Relaxed structures from a DFT study of Ti on Si's site at the Si core of the Frank partial of vacancy type in SiC (P63mc)

They can include metastable forms and reference structures, such as a clean host or a free molecule. Learned potentials proposed many of the starting structures, and made any amorphous part.

The defect in the dipole's cell (C360Si359Ti), relaxed in r2SCAN:
720
Lattice="15.9459 -19.0004 0.0069 16.0182 19.0004 0.1043 0 0 12.3107" pbc="T T T"
Si 19.474 -8.431 0.049
C 14.192 -6.489 0.05
C 21.255 -8.987 0.054
Si 24.797 -8.024 0.069
C 19.479 -6.544 0.072
C 24.798 -6.144 0.07
Si 15.978 -5.93 0.068
Si 21.234 -5.859 0.073
C 16.023 -4.06 0.105
C 21.246 -3.994 0.091
C 10.705 -3.708 0.067
Si 17.785 -3.439 0.109
Si 12.543 -3.336 0.104
C 17.856 -1.566 0.148
Si 21.296 -0.921 0.118
C 8.988 2.867 0.119
Si 21.253 3.973 0.147
C 10.689 5.609 0.117
Si 7.119 5.751 0.066
C 21.28 5.837 0.108
C 16.01 5.93 0.124
Si 12.457 6.379 0.119
Si 17.771 6.569 0.115
C 7.129 7.66 0.065
C 12.467 8.258 0.097
C 17.77 8.461 0.091
Si 10.659 8.689 0.087
Si 15.993 9.078 0.091
C 10.661 10.574 0.066
C 12.684 -1.511 0.187
Si 10.975 -0.869 0.236
Si 16.119 -0.935 0.161
C 16.117 0.93 0.192
Si 19.52 1.548 0.217
Si 14.382 1.551 0.208
C 14.291 3.411 0.163
C 19.491 3.418 0.156
Si 10.732 3.749 0.154
Si 16.03 4.057 0.153
C 11.039 0.92 0.295
C 21.249 0.905 0.289
Si 9.219 1.026 0.398
Si 6.355 0.231 1.223
C 4.494 -0.357 1.344
C 25.369 0.471 1.35
C 7.996 -3.318 1.406
C 2.63 -2.902 1.443
Si 4.458 -2.306 1.417
Si 0.796 0.326 1.423
C 16.79 -16.75 1.468
C 18.622 -14.197 1.519
C 13.245 -14.028 1.5
Si 15.04 -13.482 1.512
Si 20.41 -13.514 1.547
C 15.046 -11.566 1.542
C 9.731 -11.105 1.518
Si 13.288 -10.823 1.536
C 7.945 -8.391 1.501
Si 11.513 -8.149 1.538
C 6.164 -5.677 1.476
Si 7.969 -5.225 1.462
Ti 24.021 -1.037 1.545
C 30.904 -0.303 1.536
Si 27.234 0.547 1.473
C 6.35 2.288 1.479
Si 2.669 2.88 1.468
C 20.404 -11.583 1.574
Si 18.61 -10.993 1.561
C 18.598 -9.094 1.581
C 13.265 -8.931 1.555
C 23.925 -8.737 1.601
Si 16.829 -8.456 1.577
Si 22.123 -8.289 1.596
C 16.841 -6.567 1.604
C 22.124 -6.412 1.611
C 11.517 -6.266 1.556
Si 18.606 -5.937 1.614
Si 13.336 -5.833 1.591
Si 23.867 -5.649 1.601
C 18.638 -4.065 1.642
C 13.392 -3.983 1.638
C 23.849 -3.784 1.599
Si 15.175 -3.418 1.65
Si 20.387 -3.406 1.643
Si 9.814 -3.011 1.61
Si 25.567 -2.933 1.606
C 29.119 -2.929 1.567
C 27.402 2.539 1.564
Si 29.209 3.039 1.575
Si 8.038 3.311 1.632
Si 23.885 3.78 1.574
C 8.03 5.223 1.618
C 23.936 5.63 1.589
Si 25.756 5.996 1.601
Si 9.777 6.103 1.647
Si 20.418 6.5 1.643
C 9.797 7.988 1.629
Si 7.983 8.382 1.606
C 15.124 8.424 1.634
C 20.42 8.384 1.621
Si 23.995 8.718 1.608
Si 13.33 8.945 1.631
Si 18.658 9.074 1.625
C 13.321 10.844 1.608
C 18.644 10.973 1.606
Si 11.513 11.306 1.602
Si 22.203 11.412 1.602
Si 16.861 11.632 1.604
C 11.501 13.221 1.59
C 16.844 13.555 1.583
Si 13.223 14.092 1.581
Si 18.641 14.173 1.576
Si 14.98 16.757 1.554
C 15.267 -1.554 1.698
C 20.47 -1.547 1.684
Si 13.541 -0.915 1.724
Si 18.711 -0.94 1.693
C 18.684 0.925 1.75
Si 16.949 1.561 1.731
C 11.677 3.324 1.705
C 22.105 3.322 1.688
C 16.893 3.438 1.695
Si 13.408 3.992 1.697
Si 18.64 4.053 1.69
C 13.371 5.844 1.663
C 18.642 5.928 1.657
Si 15.126 6.537 1.658
C 9.945 -1.179 1.804
C 13.562 0.927 1.757
Si 11.823 1.509 1.808
Si 22.154 1.465 1.867
C 8.761 -0.067 2.047
C 7.28 -0.559 2.611
Si 7.179 -2.51 2.9
Si 3.569 0.307 2.916
Si 24.564 1.239 2.857
C 14.055 -16.687 3.005
Si 15.883 -16.095 3.014
C 15.92 -14.169 3.047
Si 12.387 -13.298 3.044
Si 8.847 -7.852 3.04
C 8.831 -5.952 3.018
Si 5.313 -4.949 3.007
C 5.346 -3.004 2.967
C 1.724 -0.324 2.953
C 28.085 -0.262 3.043
C 3.59 2.239 2.999
Si 5.407 2.91 3.026
Si 17.718 -13.553 3.062
C 17.72 -11.634 3.093
C 12.385 -11.385 3.07
Si 15.945 -10.967 3.087
Si 21.267 -10.878 3.12
Si 10.638 -10.572 3.06
C 15.936 -9.073 3.109
C 21.254 -8.988 3.128
C 10.6 -8.681 3.07
Si 14.177 -8.366 3.101
Si 19.473 -8.432 3.126
Si 24.797 -8.024 3.135
C 14.192 -6.489 3.128
C 19.478 -6.545 3.15
C 24.799 -6.144 3.13
Si 15.978 -5.93 3.146
Si 10.658 -5.573 3.095
Si 26.531 -5.262 3.138
C 10.705 -3.708 3.145
C 26.52 -3.341 3.146
Si 28.176 -2.326 3.106
Si 29.976 0.36 3.074
C 24.705 3.071 3.089
Si 26.56 3.32 3.107
C 5.386 4.875 3.079
C 26.604 5.242 3.137
Si 7.119 5.751 3.144
Si 23.078 6.319 3.138
C 7.129 7.66 3.142
C 23.079 8.196 3.145
C 10.662 10.573 3.143
C 21.305 10.842 3.143
C 15.977 10.981 3.147
Si 14.177 11.554 3.143
Si 19.54 11.584 3.141
C 14.151 13.496 3.123
C 19.53 13.505 3.119
Si 15.933 14.188 3.118
C 15.909 16.118 3.096
Si 17.732 16.751 3.084
Si 21.232 -5.861 3.155
C 16.023 -4.06 3.183
C 21.241 -4 3.177
Si 17.785 -3.439 3.189
Si 12.543 -3.336 3.182
Si 22.968 -3.297 3.17
C 17.857 -1.566 3.23
Si 16.12 -0.935 3.239
C 8.988 2.867 3.197
C 14.291 3.411 3.24
C 19.492 3.418 3.232
Si 10.732 3.749 3.232
Si 21.255 3.972 3.221
Si 16.03 4.057 3.231
C 10.689 5.609 3.194
C 21.28 5.836 3.18
C 16.011 5.93 3.201
Si 12.457 6.379 3.197
Si 17.771 6.569 3.193
C 12.467 8.258 3.174
C 17.77 8.461 3.168
Si 10.659 8.689 3.165
Si 21.324 8.951 3.155
Si 15.993 9.078 3.168
C 12.684 -1.511 3.265
C 23.04 -1.445 3.262
Si 10.975 -0.869 3.313
Si 21.296 -0.923 3.265
C 16.118 0.93 3.272
Si 19.529 1.549 3.297
Si 14.383 1.551 3.286
C 11.039 0.92 3.372
C 21.264 0.909 3.38
Si 9.219 1.026 3.476
Si 6.355 0.231 4.3
C 4.494 -0.357 4.421
C 25.29 0.442 4.45
C 16.79 -16.751 4.547
Si 7.969 -5.225 4.539
C 7.996 -3.318 4.484
C 2.631 -2.902 4.521
Si 4.458 -2.306 4.495
Si 0.796 0.325 4.502
Si 2.669 2.88 4.546
C 18.622 -14.198 4.597
C 13.238 -14.038 4.578
Si 15.036 -13.487 4.59
Si 20.41 -13.515 4.625
C 15.044 -11.569 4.62
C 9.732 -11.103 4.596
Si 18.61 -10.994 4.639
Si 13.287 -10.823 4.613
C 13.265 -8.931 4.632
C 7.945 -8.391 4.578
Si 11.513 -8.149 4.616
C 11.516 -6.267 4.634
C 6.164 -5.677 4.553
C 29.122 -2.931 4.648
Si 24.215 -1.104 4.645
C 30.904 -0.304 4.616
Si 27.21 0.524 4.565
C 6.35 2.288 4.557
C 27.375 2.517 4.641
Si 14.981 16.756 4.634
C 20.404 -11.584 4.651
C 18.599 -9.094 4.659
C 23.927 -8.739 4.675
Si 16.829 -8.456 4.655
Si 22.119 -8.301 4.674
C 16.84 -6.568 4.682
C 22.119 -6.434 4.688
Si 18.605 -5.938 4.692
Si 13.335 -5.833 4.669
Si 23.868 -5.708 4.681
C 18.635 -4.066 4.723
C 13.392 -3.983 4.716
C 23.849 -3.893 4.682
Si 15.175 -3.418 4.728
Si 20.38 -3.405 4.727
Si 9.813 -3.011 4.687
Si 25.5 -2.974 4.672
Si 29.196 3.026 4.652
Si 8.038 3.311 4.71
Si 23.882 3.787 4.654
C 8.03 5.222 4.695
C 23.937 5.636 4.664
C 13.372 5.843 4.74
C 18.642 5.928 4.735
Si 25.757 5.998 4.679
Si 9.778 6.101 4.724
Si 15.126 6.537 4.736
Si 20.418 6.5 4.718
C 9.798 7.986 4.706
Si 7.984 8.381 4.682
C 15.125 8.423 4.712
C 20.42 8.384 4.697
Si 23.996 8.719 4.685
Si 13.331 8.943 4.709
Si 18.658 9.074 4.702
C 13.322 10.842 4.686
C 18.644 10.973 4.684
Si 11.514 11.301 4.682
Si 22.203 11.412 4.679
Si 16.861 11.632 4.681
C 11.502 13.213 4.67
C 16.844 13.555 4.66
Si 13.223 14.089 4.66
Si 18.641 14.173 4.653
C 15.266 -1.554 4.776
C 20.44 -1.547 4.788
Si 13.541 -0.915 4.802
Si 18.699 -0.937 4.783
C 13.562 0.927 4.835
C 18.686 0.928 4.829
Si 16.951 1.563 4.81
C 11.677 3.323 4.783
C 22.097 3.348 4.766
C 16.894 3.439 4.773
Si 13.408 3.992 4.774
Si 18.641 4.053 4.767
C 9.945 -1.179 4.881
Si 11.823 1.508 4.886
Si 22.172 1.501 4.952
C 8.76 -0.067 5.124
C 7.28 -0.559 5.689
Si 24.489 1.267 5.917
C 5.346 -3.004 6.044
Si 7.179 -2.511 5.978
C 1.724 -0.324 6.031
Si 3.569 0.306 5.994
C 14.048 -16.692 6.083
Si 15.879 -16.097 6.091
C 15.918 -14.172 6.124
Si 17.716 -13.554 6.139
Si 12.386 -13.299 6.121
C 12.385 -11.385 6.148
Si 10.638 -10.572 6.137
C 10.6 -8.68 6.148
Si 8.846 -7.852 6.117
C 8.83 -5.952 6.096
Si 5.313 -4.949 6.084
C 28.076 -0.272 6.123
C 3.59 2.239 6.077
Si 5.407 2.91 6.104
C 17.719 -11.635 6.171
Si 15.944 -10.969 6.165
Si 21.266 -10.882 6.199
C 15.935 -9.074 6.186
C 21.254 -8.994 6.207
Si 14.177 -8.367 6.178
Si 19.474 -8.433 6.204
Si 24.802 -8.039 6.218
C 14.192 -6.489 6.206
C 19.48 -6.545 6.227
C 24.804 -6.17 6.216
Si 15.977 -5.931 6.224
Si 21.235 -5.864 6.231
Si 10.658 -5.573 6.172
Si 26.526 -5.266 6.213
C 10.704 -3.708 6.222
Si 22.991 -3.316 6.218
C 26.497 -3.336 6.208
Si 28.166 -2.334 6.18
C 23.149 -1.422 6.21
Si 29.971 0.355 6.153
C 24.704 3.087 6.172
Si 26.55 3.321 6.189
C 5.386 4.875 6.157
C 26.605 5.244 6.213
Si 7.119 5.75 6.221
Si 23.078 6.323 6.215
C 7.129 7.659 6.219
C 23.079 8.198 6.222
C 17.771 8.461 6.246
Si 10.662 8.683 6.243
Si 21.324 8.951 6.232
Si 15.994 9.077 6.246
C 10.666 10.564 6.222
C 21.305 10.842 6.22
C 15.977 10.981 6.224
Si 14.178 11.553 6.22
Si 19.54 11.584 6.218
C 14.152 13.494 6.201
C 19.53 13.505 6.197
Si 15.933 14.187 6.196
C 15.909 16.117 6.174
Si 17.732 16.75 6.162
C 16.021 -4.061 6.261
C 21.25 -3.998 6.251
Si 17.783 -3.438 6.268
Si 12.542 -3.336 6.259
C 17.848 -1.566 6.313
C 12.682 -1.511 6.342
Si 16.115 -0.935 6.32
Si 21.346 -0.918 6.311
C 16.118 0.93 6.349
C 8.988 2.867 6.275
C 14.292 3.411 6.318
C 19.494 3.418 6.31
Si 10.732 3.749 6.309
Si 21.252 3.982 6.3
Si 16.031 4.057 6.308
C 10.689 5.608 6.271
C 21.279 5.844 6.26
C 16.011 5.93 6.279
Si 12.459 6.377 6.275
Si 17.772 6.569 6.27
C 12.47 8.255 6.252
Si 10.973 -0.869 6.391
C 11.038 0.92 6.45
Si 19.537 1.548 6.375
Si 14.383 1.552 6.364
C 21.275 0.913 6.455
Si 9.218 1.026 6.553
Si 6.355 0.231 7.378
C 4.495 -0.357 7.499
C 25.265 0.454 7.505
C 16.788 -16.752 7.624
C 6.164 -5.677 7.631
Si 7.969 -5.226 7.617
C 7.996 -3.318 7.561
C 2.631 -2.903 7.598
Si 4.458 -2.306 7.572
Si 0.795 0.324 7.58
Si 27.193 0.528 7.636
C 6.35 2.287 7.634
Si 2.668 2.879 7.624
C 18.621 -14.199 7.675
C 13.237 -14.039 7.655
Si 15.035 -13.488 7.668
Si 20.409 -13.516 7.703
C 15.044 -11.57 7.698
C 20.404 -11.585 7.729
C 9.733 -11.102 7.673
Si 18.609 -10.995 7.717
Si 13.287 -10.823 7.691
C 18.599 -9.095 7.736
C 13.265 -8.931 7.71
Si 16.829 -8.457 7.732
C 7.945 -8.391 7.656
Si 11.513 -8.149 7.694
C 11.516 -6.267 7.712
Si 13.335 -5.833 7.747
Si 25.5 -2.977 7.749
C 29.116 -2.934 7.723
Si 24.226 -1.106 7.695
C 30.901 -0.307 7.693
C 27.371 2.518 7.718
Si 29.193 3.025 7.73
Si 23.881 3.796 7.732
C 23.936 5.642 7.743
C 11.5 13.215 7.746
C 16.844 13.554 7.738
Si 13.222 14.088 7.737
Si 18.641 14.172 7.731
Si 14.978 16.754 7.71
C 23.927 -8.745 7.756
Si 22.12 -8.304 7.751
C 16.841 -6.568 7.759
C 22.119 -6.436 7.766
Si 18.607 -5.937 7.769
Si 23.869 -5.713 7.756
C 18.64 -4.064 7.798
C 13.39 -3.984 7.794
C 23.847 -3.895 7.753
Si 15.172 -3.418 7.805
Si 20.39 -3.405 7.797
Si 9.813 -3.011 7.765
C 20.476 -1.546 7.839
Si 18.717 -0.939 7.849
Si 8.038 3.311 7.787
C 22.096 3.354 7.844
Si 18.642 4.053 7.845
C 8.03 5.222 7.773
C 13.372 5.843 7.818
C 18.643 5.928 7.813
Si 25.757 6 7.756
Si 9.778 6.1 7.802
Si 15.126 6.537 7.813
Si 20.418 6.503 7.798
C 9.799 7.984 7.784
Si 7.984 8.377 7.761
C 15.125 8.423 7.79
C 20.42 8.386 7.776
Si 23.996 8.719 7.763
Si 13.331 8.942 7.787
Si 18.658 9.074 7.78
C 13.322 10.842 7.763
C 18.644 10.973 7.761
Si 11.513 11.3 7.758
Si 22.203 11.412 7.757
Si 16.861 11.632 7.759
C 15.259 -1.554 7.853
Si 13.537 -0.914 7.88
C 13.561 0.928 7.912
C 18.691 0.926 7.905
Si 16.953 1.562 7.886
C 11.677 3.324 7.861
C 16.895 3.438 7.851
Si 13.408 3.991 7.852
C 9.945 -1.179 7.959
Si 11.822 1.509 7.963
Si 22.168 1.508 8.034
C 8.76 -0.067 8.202
C 7.28 -0.559 8.767
Si 24.484 1.273 8.984
C 5.346 -3.004 9.122
Si 7.179 -2.511 9.055
C 1.724 -0.324 9.108
Si 3.57 0.306 9.071
C 14.047 -16.692 9.159
Si 15.879 -16.097 9.168
C 15.917 -14.172 9.202
Si 17.716 -13.554 9.217
Si 12.385 -13.299 9.199
C 17.719 -11.635 9.249
C 12.385 -11.385 9.226
Si 15.944 -10.969 9.242
Si 10.638 -10.572 9.215
C 10.6 -8.68 9.226
Si 8.846 -7.852 9.195
C 8.83 -5.952 9.174
Si 5.313 -4.949 9.162
C 23.148 -1.422 9.238
C 28.067 -0.271 9.196
Si 29.968 0.355 9.228
C 3.59 2.239 9.154
Si 5.407 2.91 9.182
C 24.703 3.09 9.249
C 5.386 4.875 9.235
Si 17.732 16.75 9.239
Si 21.266 -10.882 9.277
C 15.935 -9.074 9.264
C 21.254 -8.993 9.285
Si 14.177 -8.367 9.256
Si 19.474 -8.433 9.282
Si 24.801 -8.039 9.297
C 14.192 -6.489 9.283
C 19.48 -6.545 9.305
C 24.804 -6.169 9.295
Si 15.977 -5.931 9.301
Si 21.235 -5.864 9.307
Si 10.658 -5.573 9.25
Si 26.525 -5.265 9.291
C 16.022 -4.061 9.337
C 21.25 -3.998 9.327
C 10.704 -3.708 9.3
Si 17.783 -3.439 9.341
Si 12.542 -3.336 9.337
Si 22.991 -3.316 9.285
C 26.497 -3.336 9.284
Si 28.164 -2.333 9.256
Si 26.549 3.322 9.267
C 26.605 5.244 9.291
C 10.689 5.608 9.35
Si 7.12 5.751 9.3
C 21.279 5.844 9.34
Si 23.078 6.323 9.295
Si 17.772 6.569 9.348
C 7.129 7.659 9.299
C 23.079 8.198 9.301
C 12.47 8.255 9.33
C 17.771 8.461 9.324
Si 10.662 8.684 9.32
Si 21.324 8.951 9.311
Si 15.994 9.078 9.324
C 10.666 10.565 9.299
C 21.305 10.842 9.299
C 15.977 10.981 9.302
Si 14.177 11.553 9.298
Si 19.54 11.584 9.296
C 14.151 13.494 9.278
C 19.53 13.505 9.274
Si 15.933 14.187 9.273
C 15.909 16.116 9.25
C 17.849 -1.566 9.376
C 12.682 -1.511 9.421
Si 16.115 -0.935 9.39
Si 21.347 -0.919 9.379
C 16.116 0.93 9.424
Si 14.382 1.552 9.44
C 8.988 2.867 9.352
C 14.291 3.411 9.396
C 19.494 3.418 9.389
Si 10.732 3.749 9.387
Si 21.252 3.983 9.379
Si 16.03 4.057 9.386
C 16.011 5.93 9.356
Si 12.459 6.377 9.352
Si 10.974 -0.869 9.469
C 11.038 0.92 9.528
C 21.274 0.91 9.534
Si 19.535 1.547 9.454
Si 9.218 1.027 9.631
Si 6.355 0.231 10.456
C 7.996 -3.318 10.639
Si 4.458 -2.306 10.65
C 4.494 -0.357 10.577
C 25.26 0.455 10.569
C 16.79 -16.751 10.7
C 13.237 -14.038 10.733
Si 15.036 -13.488 10.745
C 7.945 -8.391 10.734
C 6.164 -5.677 10.709
Si 7.969 -5.225 10.695
C 2.631 -2.902 10.676
Si 24.218 -1.102 10.736
Si 0.797 0.325 10.655
Si 27.194 0.529 10.712
C 6.35 2.288 10.712
Si 2.669 2.88 10.701
C 18.622 -14.198 10.752
Si 20.409 -13.515 10.781
C 15.044 -11.569 10.775
C 20.404 -11.584 10.808
C 9.732 -11.103 10.751
Si 18.61 -10.994 10.794
Si 13.287 -10.823 10.769
C 18.599 -9.094 10.814
C 13.265 -8.931 10.787
C 23.927 -8.738 10.837
Si 16.829 -8.456 10.81
Si 22.119 -8.3 10.829
Si 11.513 -8.149 10.771
C 16.84 -6.568 10.836
C 22.119 -6.432 10.844
C 11.516 -6.267 10.789
Si 18.605 -5.938 10.846
Si 13.335 -5.833 10.824
Si 23.868 -5.707 10.831
C 23.851 -3.891 10.824
Si 9.813 -3.011 10.843
Si 25.501 -2.971 10.826
C 29.12 -2.932 10.797
C 30.905 -0.305 10.767
C 27.372 2.517 10.796
Si 29.194 3.025 10.808
Si 23.884 3.789 10.812
C 23.937 5.637 10.822
Si 25.758 5.999 10.835
Si 7.984 8.381 10.84
Si 23.996 8.719 10.842
C 13.321 10.843 10.841
C 18.644 10.973 10.839
Si 11.513 11.302 10.835
Si 22.203 11.412 10.835
Si 16.861 11.632 10.837
C 11.5 13.217 10.823
C 16.844 13.555 10.816
Si 13.222 14.09 10.814
Si 18.641 14.172 10.809
Si 14.98 16.756 10.785
C 18.635 -4.067 10.874
C 13.392 -3.983 10.871
Si 15.175 -3.418 10.882
Si 20.381 -3.405 10.869
C 15.266 -1.554 10.93
C 20.44 -1.548 10.893
Si 18.698 -0.938 10.915
Si 8.038 3.311 10.865
C 11.677 3.323 10.939
C 22.098 3.348 10.922
C 16.893 3.439 10.928
Si 13.408 3.992 10.93
Si 18.641 4.053 10.923
C 8.03 5.222 10.851
C 13.372 5.843 10.897
C 18.642 5.928 10.891
Si 9.778 6.101 10.88
Si 15.126 6.537 10.891
Si 20.418 6.501 10.877
C 9.798 7.986 10.862
C 15.124 8.423 10.867
C 20.42 8.384 10.855
Si 13.331 8.943 10.864
Si 18.658 9.074 10.858
C 9.945 -1.178 11.037
Si 13.541 -0.915 10.957
C 13.562 0.928 10.989
C 18.68 0.927 10.978
Si 11.823 1.509 11.041
Si 16.947 1.563 10.962
Si 22.162 1.503 11.114
C 8.76 -0.067 11.28
C 7.28 -0.559 11.845
Si 7.179 -2.51 12.133
Si 3.569 0.307 12.149
Si 24.497 1.255 12.073
C 14.054 -16.688 12.236
Si 15.882 -16.095 12.245
Si 5.313 -4.949 12.24
C 5.346 -3.004 12.2
C 23.051 -1.437 12.181
C 1.724 -0.324 12.185
C 3.59 2.239 12.231
C 15.92 -14.17 12.279
Si 17.718 -13.553 12.294
Si 12.387 -13.297 12.277
C 17.72 -11.634 12.326
C 12.385 -11.384 12.303
Si 15.945 -10.967 12.319
Si 10.638 -10.572 12.293
C 15.936 -9.073 12.341
C 10.6 -8.68 12.304
Si 14.177 -8.366 12.334
Si 8.847 -7.852 12.273
C 8.831 -5.952 12.252
Si 10.658 -5.573 12.328
Si 22.975 -3.295 12.336
Si 28.174 -2.324 12.33
C 28.087 -0.266 12.266
Si 29.976 0.359 12.302
Si 5.407 2.91 12.259
C 24.709 3.078 12.33
Si 26.557 3.32 12.349
C 5.386 4.875 12.312
C 15.909 16.118 12.328
Si 17.732 16.751 12.316
Si 21.267 -10.878 12.356
Si 26.527 -5.258 12.368
C 26.512 -3.33 12.354
C 26.606 5.244 12.368
Si 23.078 6.319 12.373
C 23.079 8.196 12.379
Si 21.324 8.951 12.389
C 21.305 10.842 12.376
C 15.977 10.981 12.38
Si 14.177 11.554 12.376
Si 19.54 11.584 12.374
C 14.151 13.496 12.356
C 19.53 13.505 12.352
Si 15.933 14.188 12.351
